Relaxed structures from a DFT study of F at the asymmetric 52.2° grain boundary (3 -4 0)/(2 -11 10) (Σ75) in bcc Mo

They can include metastable forms and reference structures, such as a clean host or a free molecule. Learned potentials proposed many of the starting structures, and made any amorphous part.

A form of the boundary (F16Mo294), relaxed in r2SCAN:
310
Lattice="9.4523 0 0.0063 -3.1508 15.7539 -0.0097 4.8835 -2.0891 32.4278" pbc="T T T"
Mo -1.575 7.877 0
Mo 1.575 7.88 0.008
Mo -0.011 5.665 0.292
Mo 3.139 5.661 0.287
Mo 6.291 5.661 0.28
Mo 1.558 3.465 0.601
Mo 4.708 3.463 0.592
Mo 7.861 3.46 0.597
Mo 6.29 1.246 0.928
Mo -0.011 1.252 0.932
Mo 3.138 1.253 0.933
Mo -1.577 14.796 1.285
Mo 1.574 14.795 1.285
Mo 4.723 14.794 1.28
Mo 0.014 12.613 1.632
Mo 3.162 12.606 1.627
Mo 6.317 12.611 1.624
Mo -1.555 10.426 1.917
Mo 1.592 10.422 1.921
Mo 4.745 10.422 1.907
Mo 0.015 8.206 2.185
Mo 3.163 8.204 2.18
Mo 6.317 8.206 2.182
Mo 1.567 5.992 2.501
Mo 4.716 5.984 2.498
Mo 7.874 5.986 2.503
Mo -0.024 3.782 2.78
Mo 3.115 3.781 2.784
Mo 6.275 3.767 2.766
Mo 1.54 1.582 3.131
Mo 4.685 1.563 3.121
Mo 7.843 1.561 3.128
Mo -0.027 15.099 3.501
Mo 3.137 15.088 3.5
Mo 6.285 15.106 3.502
Mo -1.554 12.901 3.914
Mo 1.594 12.9 3.892
Mo 4.748 12.904 3.884
Mo 3.2 10.738 4.136
Mo 6.348 10.757 4.131
Mo 0.049 10.759 4.152
Mo 1.635 8.518 4.347
Mo 4.782 8.536 4.328
Mo 7.909 8.524 4.35
Mo 6.28 6.268 4.621
Mo -0.023 6.298 4.687
Mo 3.179 6.301 4.677
Mo 1.527 4.123 4.985
Mo 4.679 4.066 4.965
Mo 7.814 4.08 4.966
Mo 3.068 1.925 5.3
Mo 6.223 1.882 5.272
Mo 9.385 1.939 5.28
Mo 1.499 -0.299 5.623
Mo 4.659 -0.336 5.621
Mo 7.829 -0.345 5.643
Mo 3.21 13.147 6.207
Mo 6.397 13.196 6.22
Mo 0.141 8.731 6.407
Mo 6.414 8.726 6.422
Mo 1.706 10.921 6.383
Mo 4.844 10.933 6.351
Mo 7.977 10.928 6.44
Mo 0.052 13.168 6.389
Mo 3.318 8.753 6.455
F 6.19 6.575 6.683
F -0.141 6.632 6.809
F 3.494 6.659 6.794
Mo 6.209 4.33 7.132
Mo 9.291 4.422 7.111
Mo 3.185 4.47 7.115
Mo 7.708 2.325 7.475
Mo 4.593 2.369 7.502
Mo 6.124 -0.033 7.627
Mo 1.461 2.557 7.552
Mo 2.951 0.058 7.659
Mo 9.314 0.273 7.698
F 1.792 6.465 8.493
F 6.801 7.986 8.523
Mo 1.74 8.542 8.6
F 6.417 5.592 8.801
Mo 8.653 9.153 8.845
Mo 5.933 9.965 8.763
Mo 3.37 10.651 8.764
Mo 0.691 11.316 8.818
Mo 5.008 12.914 8.775
F 3.874 5.458 8.936
Mo 7.535 12.02 8.87
F 9.026 5.558 8.955
Mo 2.409 13.498 9.117
Mo -0.133 14.063 9.463
Mo 6.785 14.743 9.644
Mo 7.313 -0.099 9.779
Mo 4.605 0.585 9.821
Mo 1.995 1.258 9.875
Mo 8.86 2.074 9.941
Mo 6.178 2.704 9.961
Mo 3.471 3.433 10.014
Mo 0.915 4.15 10.193
Mo 7.665 5.025 10.481
Mo 2.451 6.565 10.537
Mo 5.153 5.736 10.578
Mo 9.287 7.278 10.761
Mo 6.59 7.992 10.81
Mo 3.977 8.73 10.814
Mo 1.383 9.5 10.937
Mo 8.181 10.217 11.066
Mo 5.538 10.965 11.086
Mo 2.943 11.705 11.169
Mo 0.323 12.378 11.358
Mo 7.157 13.081 11.505
Mo 4.548 13.828 11.594
Mo 1.945 14.572 11.708
Mo 2.485 -0.439 11.878
Mo 9.323 0.311 11.979
Mo 6.684 1.055 12.062
Mo 4.051 1.781 12.131
Mo 1.431 2.516 12.224
Mo 8.243 3.263 12.339
Mo 5.582 3.98 12.414
Mo 2.977 4.726 12.497
Mo 9.828 5.447 12.642
Mo 7.197 6.181 12.773
Mo 4.54 6.915 12.834
Mo 1.929 7.654 12.937
Mo 8.749 8.395 13.052
Mo 6.106 9.125 13.145
Mo 3.491 9.861 13.22
Mo 0.871 10.6 13.346
Mo 7.679 11.326 13.481
Mo 5.051 12.06 13.571
Mo 2.447 12.791 13.674
Mo -0.169 13.534 13.8
Mo 6.651 14.267 13.925
Mo 7.185 -0.744 14.014
Mo 4.57 -0.002 14.133
Mo 1.946 0.738 14.24
Mo 8.772 1.47 14.356
Mo 6.142 2.202 14.452
Mo 3.515 2.951 14.541
Mo 10.344 3.68 14.637
Mo 7.706 4.411 14.751
Mo 5.084 5.155 14.846
Mo 2.459 5.89 14.945
Mo 9.282 6.617 15.067
Mo 6.649 7.359 15.167
Mo 4.019 8.093 15.251
Mo 1.391 8.823 15.355
Mo 8.21 9.555 15.477
Mo 5.579 10.292 15.571
Mo 2.956 11.021 15.669
Mo 0.335 11.755 15.776
Mo 7.164 12.496 15.886
Mo 4.544 13.226 15.994
Mo 1.928 13.962 16.101
Mo -0.698 14.702 16.202
Mo 9.279 -0.312 16.329
Mo 6.663 0.423 16.436
Mo 4.043 1.153 16.544
Mo 10.871 1.894 16.654
Mo 8.251 2.628 16.761
Mo 5.627 3.357 16.859
Mo 2.996 4.094 16.952
Mo 9.816 4.826 17.075
Mo 7.187 5.556 17.179
Mo 4.558 6.29 17.263
Mo 1.924 7.032 17.363
Mo 8.748 7.76 17.485
Mo 6.123 8.495 17.583
Mo 3.5 9.238 17.679
Mo 0.863 9.97 17.792
Mo 7.692 10.698 17.888
Mo 5.065 11.447 17.978
Mo 2.434 12.18 18.074
Mo 9.261 12.911 18.19
Mo 6.636 13.651 18.297
Mo 4.021 14.393 18.416
Mo 4.556 -0.617 18.505
Mo 11.375 0.116 18.63
Mo 8.76 0.858 18.755
Mo 6.156 1.589 18.858
Mo 3.527 2.324 18.949
Mo 10.335 3.049 19.084
Mo 7.716 3.788 19.21
Mo 5.1 4.525 19.284
Mo 2.457 5.254 19.378
Mo 9.278 5.995 19.493
Mo 6.666 6.734 19.596
Mo 4.01 7.469 19.657
Mo 1.378 8.202 19.788
Mo 8.229 8.924 19.933
Mo 5.625 9.669 20.016
Mo 2.963 10.386 20.091
Mo 9.776 11.133 20.206
Mo 7.155 11.868 20.299
Mo 4.523 12.595 20.368
Mo 1.884 13.339 20.451
Mo 8.721 14.088 20.552
Mo 9.261 -0.923 20.722
Mo 6.659 -0.179 20.836
Mo 4.05 0.568 20.924
Mo 10.884 1.271 21.072
Mo 8.264 1.944 21.261
Mo 5.669 2.685 21.344
Mo 3.025 3.432 21.364
Mo 9.824 4.149 21.493
Mo 7.229 4.92 21.615
Mo 4.617 5.657 21.62
Mo 1.919 6.371 21.668
Mo 8.755 7.085 21.893
Mo 6.054 7.914 21.851
Mo 3.542 8.625 21.949
Mo 10.292 9.499 22.237
Mo 7.735 10.216 22.416
Mo 5.028 10.945 22.469
Mo 2.347 11.575 22.489
Mo 9.211 12.391 22.555
Mo 6.601 13.064 22.609
Mo 3.894 13.749 22.651
Mo 4.421 -1.093 22.786
Mo 11.339 -0.414 22.966
Mo 8.797 0.151 23.313
F 2.18 8.092 23.474
F 7.332 8.192 23.494
Mo 3.672 1.629 23.56
Mo 10.516 2.333 23.611
Mo 2.553 4.496 23.584
F 4.79 8.058 23.629
Mo 6.199 0.735 23.654
Mo 7.836 2.999 23.666
Mo 5.274 3.684 23.667
Mo 9.467 5.107 23.83
F 4.406 5.663 23.907
F 9.414 7.184 23.937
Mo 1.892 13.376 24.731
Mo 8.255 13.591 24.771
Mo 5.083 13.682 24.803
Mo 9.745 11.092 24.878
Mo 6.613 11.281 24.928
Mo 3.499 11.324 24.954
Mo 1.916 9.227 25.319
Mo 8.022 9.179 25.315
Mo 4.997 9.319 25.298
F 7.713 6.99 25.636
F 11.348 7.018 25.62
F 5.017 7.075 25.747
Mo 11.154 0.481 26.041
Mo 3.229 2.722 25.99
Mo 9.501 2.729 26.047
Mo 4.792 4.924 26.007
Mo 7.888 4.896 25.975
Mo 11.066 4.918 26.023
Mo 6.362 2.716 26.079
Mo 4.809 0.453 26.21
Mo 7.996 0.502 26.223
Mo 9.708 13.948 26.806
Mo 3.377 13.994 26.787
Mo 6.547 13.985 26.809
Mo 8.138 11.724 27.129
Mo 1.821 11.71 27.15
Mo 4.983 11.767 27.157
Mo 9.679 9.526 27.445
Mo 3.393 9.569 27.464
Mo 6.528 9.583 27.464
Mo 11.23 7.352 27.743
Mo 8.028 7.348 27.753
Mo 4.927 7.381 27.809
Mo 3.297 5.126 28.08
Mo 6.425 5.113 28.102
Mo 9.571 5.131 28.083
Mo 4.859 2.892 28.298
Mo 8.006 2.911 28.294
Mo 11.158 2.89 28.278
Mo 6.458 0.746 28.546
Mo 9.613 0.749 28.538
Mo 12.761 0.749 28.516
Mo 4.922 -1.457 28.928
Mo 8.069 -1.439 28.929
Mo 11.233 -1.45 28.929
Mo 3.363 12.089 29.302
Mo 6.522 12.086 29.309
Mo 9.667 12.067 29.299
Mo 8.091 9.868 29.645
Mo 4.932 9.883 29.663
Mo 11.231 9.868 29.65
Mo 3.333 7.663 29.927
Mo 6.491 7.665 29.932
Mo 9.64 7.658 29.929
Mo 4.889 5.443 30.248
Mo 11.192 5.443 30.245
Mo 8.044 5.445 30.25
Mo 6.462 3.227 30.523
Mo 9.615 3.227 30.509
Mo 12.761 3.223 30.513
Mo 4.89 1.039 30.805
Mo 8.045 1.043 30.803
Mo 11.193 1.036 30.798
Mo 6.483 -1.144 31.15
Mo 9.633 -1.146 31.145
Mo 12.784 -1.147 31.144
Mo 4.916 12.403 31.501
Mo 8.069 12.396 31.497
Mo 11.218 12.397 31.498
Mo 3.345 10.19 31.832
Mo 6.499 10.186 31.838
Mo 9.649 10.185 31.829
Mo 4.916 7.988 32.15
Mo 8.068 7.988 32.143
Mo 11.217 7.985 32.138
Mo 9.632 5.769 32.422

A form of the boundary (F16Mo294), relaxed in r2SCAN:
310
Lattice="9.4523 0 0.0002 -3.1508 15.7539 -0.0085 2.4965 -1.1277 32.256" pbc="T T T"
Mo -1.575 7.877 0
Mo 1.576 7.864 -0.007
Mo 4.726 7.873 0.007
Mo 0.013 5.69 0.335
Mo 3.159 5.694 0.326
Mo 6.316 5.691 0.326
Mo 1.591 3.497 0.634
Mo 4.741 3.502 0.638
Mo 7.896 3.497 0.637
Mo 0.01 1.27 0.937
Mo 3.161 1.272 0.937
Mo 6.313 1.264 0.942
Mo -1.583 14.795 1.242
Mo 1.569 14.79 1.242
Mo 4.719 14.787 1.251
Mo -0.022 12.595 1.551
Mo 3.132 12.589 1.566
Mo 6.28 12.586 1.563
Mo -1.604 10.381 1.889
Mo 1.553 10.378 1.898
Mo 4.701 10.386 1.89
Mo -0.009 8.169 2.233
Mo 3.141 8.173 2.234
Mo 6.287 8.179 2.232
Mo 1.582 5.99 2.559
Mo 4.737 5.994 2.565
Mo 7.888 5.986 2.564
Mo 3.173 3.824 2.846
Mo 0.02 3.816 2.863
Mo 6.33 3.818 2.853
Mo 1.594 1.614 3.102
Mo 4.75 1.612 3.099
Mo 7.897 1.61 3.105
Mo -0.001 15.14 3.431
Mo 3.142 15.12 3.44
Mo 6.295 15.125 3.423
Mo -1.61 12.903 3.761
Mo 1.548 12.898 3.762
Mo 4.698 12.886 3.787
Mo -0.048 10.709 4.049
Mo 3.11 10.693 4.092
Mo 6.244 10.712 4.085
Mo 1.562 8.481 4.432
Mo 4.681 8.516 4.433
Mo 7.834 8.481 4.411
Mo 3.155 6.289 4.823
Mo 6.31 6.293 4.82
Mo 0.029 6.272 4.907
Mo 1.629 4.128 5.121
Mo 4.806 4.126 5.107
Mo 7.942 4.115 5.138
Mo 6.36 1.898 5.248
Mo 3.237 1.954 5.243
Mo 0.072 1.886 5.276
Mo 4.715 15.434 5.489
Mo -1.541 15.475 5.499
Mo 1.575 15.478 5.521
Mo -0.048 13.161 5.83
Mo 3.054 13.167 5.925
Mo 6.28 13.209 5.959
Mo 1.459 11.008 6.271
Mo -1.714 11.085 6.283
Mo 4.605 11.116 6.37
Mo -0.127 8.838 6.466
Mo 6.226 8.864 6.49
Mo 3.056 8.819 6.62
Mo 4.627 6.662 6.919
Mo 8.314 6.669 7.295
Mo 8.015 1.966 7.403
Mo 1.84 2.093 7.431
Mo 6.507 4.181 7.37
Mo 3.335 4.277 7.401
F 2.052 -0.043 7.542
Mo 4.93 2.185 7.518
Mo 0.159 4.108 7.479
Mo 1.618 6.38 7.504
F 7.758 -0.211 7.604
F 4.651 0.065 7.678
F 2.76 14.002 7.845
F -0.108 13.638 7.918
F 6.605 14.161 7.94
F 6.364 6.133 8.226
Mo 1.043 8.675 8.639
Mo 7.712 9.369 8.679
Mo 5.041 10.011 8.737
Mo -0.204 11.467 8.711
Mo 2.464 10.878 8.759
Mo 6.488 12.103 8.832
F 4.611 7.621 8.881
Mo 4.024 12.853 9.058
Mo 8.598 -0.272 9.528
Mo 1.286 13.915 9.47
Mo -1.419 14.776 9.462
Mo 5.913 0.486 9.62
Mo 0.584 1.921 9.749
Mo 3.23 1.214 9.766
Mo 7.447 2.688 9.788
Mo 2.2 4.127 9.841
Mo 4.815 3.413 9.867
Mo 9.071 4.858 10.027
Mo 3.727 6.241 10.233
Mo 6.496 5.538 10.309
Mo 1.27 6.93 10.495
Mo 8.148 7.688 10.59
Mo 5.533 8.416 10.744
Mo 2.86 9.218 10.876
Mo 0.25 9.939 10.907
Mo 7.075 10.638 10.99
Mo 4.452 11.36 11.098
Mo 1.8 12.17 11.179
Mo -0.881 12.866 11.247
Mo 5.981 13.588 11.373
Mo 3.399 14.338 11.51
Mo 0.734 15.064 11.645
Mo 1.226 0.039 11.763
Mo 8.054 0.793 11.825
Mo 5.439 1.54 11.904
Mo 2.784 2.276 12.014
Mo 9.618 3.017 12.113
Mo 6.996 3.743 12.211
Mo 4.349 4.473 12.279
Mo 1.744 5.184 12.417
Mo 8.59 5.932 12.556
Mo 5.967 6.645 12.642
Mo 3.345 7.38 12.757
Mo 0.733 8.129 12.903
Mo 7.577 8.869 12.995
Mo 4.966 9.591 13.111
Mo 2.333 10.334 13.211
Mo -0.298 11.079 13.291
Mo 6.525 11.808 13.397
Mo 3.895 12.543 13.5
Mo 1.256 13.281 13.605
Mo -1.372 14.021 13.716
Mo 5.454 14.754 13.829
Mo 5.972 -0.259 13.921
Mo 3.343 0.489 14.038
Mo 10.161 1.223 14.135
Mo 7.529 1.952 14.23
Mo 4.899 2.692 14.331
Mo 2.277 3.431 14.436
Mo 9.102 4.16 14.538
Mo 6.476 4.89 14.638
Mo 3.858 5.633 14.743
Mo 1.241 6.363 14.865
Mo 8.066 7.098 14.969
Mo 5.448 7.839 15.078
Mo 2.831 8.577 15.188
Mo 0.209 9.31 15.302
Mo 7.038 10.049 15.414
Mo 4.409 10.779 15.521
Mo 1.787 11.512 15.622
Mo -0.839 12.245 15.721
Mo 5.986 12.981 15.82
Mo 3.356 13.712 15.92
Mo 0.73 14.447 16.027
Mo 7.55 15.181 16.119
Mo 8.068 0.162 16.228
Mo 5.443 0.897 16.335
Mo 2.813 1.628 16.435
Mo 9.638 2.364 16.535
Mo 7.012 3.096 16.634
Mo 4.389 3.83 16.735
Mo 1.761 4.56 16.842
Mo 8.59 5.299 16.953
Mo 5.968 6.032 17.067
Mo 3.351 6.77 17.178
Mo 0.733 7.511 17.286
Mo 7.558 8.246 17.391
Mo 4.941 8.976 17.512
Mo 2.323 9.719 17.618
Mo -0.304 10.449 17.718
Mo 6.522 11.178 17.82
Mo 3.899 11.917 17.924
Mo 1.27 12.657 18.025
Mo -1.362 13.386 18.12
Mo 5.456 14.119 18.217
Mo 2.826 14.868 18.334
Mo 3.344 -0.146 18.427
Mo 10.17 0.588 18.539
Mo 7.543 1.328 18.65
Mo 4.904 2.066 18.755
Mo 2.274 2.801 18.858
Mo 9.097 3.53 18.965
Mo 6.465 4.275 19.045
Mo 3.833 5.018 19.145
Mo 1.222 5.74 19.261
Mo 8.066 6.48 19.352
Mo 5.454 7.229 19.499
Mo 2.831 7.964 19.614
Mo 0.208 8.677 19.699
Mo 7.054 9.425 19.838
Mo 4.45 10.136 19.976
Mo 1.802 10.866 20.044
Mo -0.819 11.592 20.142
Mo 6.015 12.333 20.241
Mo 3.36 13.069 20.351
Mo 0.745 13.816 20.43
Mo 7.573 14.57 20.492
Mo 8.065 -0.456 20.61
Mo 5.4 0.271 20.745
Mo 2.817 1.021 20.882
Mo 9.68 1.743 21.009
Mo 6.999 2.439 21.076
Mo 4.346 3.248 21.157
Mo 1.723 3.971 21.266
Mo 8.548 4.67 21.349
Mo 5.938 5.391 21.379
Mo 3.265 6.193 21.511
Mo 0.651 6.921 21.666
Mo 7.529 7.678 21.761
Mo 2.303 9.071 21.946
Mo 5.071 8.368 22.022
Mo -0.272 9.751 22.228
Mo 6.598 10.482 22.414
Mo 3.983 11.196 22.388
Mo 1.352 11.921 22.468
Mo 8.214 12.688 22.507
Mo 5.569 13.395 22.49
Mo 2.885 14.123 22.636
Mo 0.201 14.881 22.727
Mo 10.218 -0.167 22.794
Mo 7.512 0.693 22.785
Mo 4.774 1.755 23.198
Mo 2.31 2.506 23.423
F 4.187 6.988 23.374
Mo 9.003 3.142 23.545
Mo 6.334 3.731 23.496
Mo 3.757 4.598 23.519
Mo 1.087 5.24 23.576
Mo 7.756 5.934 23.616
F 2.435 8.476 24.029
F 2.194 0.448 24.316
F 8.906 0.97 24.338
F 6.039 0.607 24.41
F 4.148 14.544 24.577
Mo 3.869 12.424 24.737
F 6.746 14.652 24.713
F 1.041 14.82 24.651
Mo 7.181 8.229 24.751
Mo 8.64 10.501 24.776
Mo 6.959 12.516 24.824
Mo 5.463 10.332 24.855
Mo 2.292 10.428 24.885
Mo 0.784 12.643 24.852
Mo 0.484 7.94 24.96
Mo 4.172 7.947 25.337
Mo 5.743 5.79 25.635
Mo 2.573 5.745 25.765
Mo 8.926 5.771 25.79
Mo 4.193 3.493 25.885
Mo 10.513 3.524 25.973
Mo 7.34 3.601 25.984
Mo 2.519 1.4 26.296
Mo 5.744 1.442 26.33
Mo 8.846 1.447 26.426
Mo 7.223 -0.869 26.734
Mo 10.34 -0.866 26.756
Mo 4.084 -0.825 26.767
Mo 2.439 12.711 27.007
Mo 5.562 12.655 27.012
Mo 8.727 12.722 26.979
Mo 0.856 10.494 27.117
Mo 3.993 10.483 27.148
Mo 7.17 10.481 27.134
Mo 8.77 8.337 27.349
Mo 2.489 8.316 27.435
Mo 5.644 8.32 27.432
Mo 0.964 6.128 27.844
Mo 4.118 6.093 27.823
Mo 7.236 6.128 27.824
Mo 2.555 3.897 28.171
Mo 5.688 3.916 28.163
Mo 8.846 3.9 28.207
Mo 4.101 1.723 28.468
Mo 7.251 1.71 28.494
Mo 10.409 1.706 28.494
Mo 2.504 -0.516 28.833
Mo 5.657 -0.511 28.815
Mo 8.799 -0.531 28.824
Mo 0.902 12.999 29.15
Mo 4.049 12.997 29.157
Mo 7.205 12.995 29.153
Mo 2.468 10.791 29.402
Mo 5.626 10.785 29.409
Mo 8.778 10.792 29.392
Mo 0.91 8.622 29.692
Mo 4.061 8.614 29.69
Mo 7.216 8.619 29.696
Mo 2.512 6.43 30.024
Mo 5.658 6.436 30.022
Mo 8.807 6.44 30.022
Mo 4.098 4.223 30.365
Mo 7.246 4.231 30.357
Mo 10.402 4.228 30.366
Mo 2.519 2.023 30.693
Mo 5.666 2.02 30.689
Mo 8.821 2.014 30.705
Mo 4.079 -0.178 31.004
Mo 7.229 -0.181 31.013
Mo 10.381 -0.186 31.013
Mo 2.486 13.345 31.314
Mo 5.638 13.337 31.318
Mo 8.789 13.339 31.318
Mo 0.903 11.112 31.619
Mo 4.058 11.107 31.617
Mo 7.207 11.112 31.621
Mo 2.483 8.918 31.929
Mo 5.64 8.914 31.93
Mo 8.786 8.919 31.92
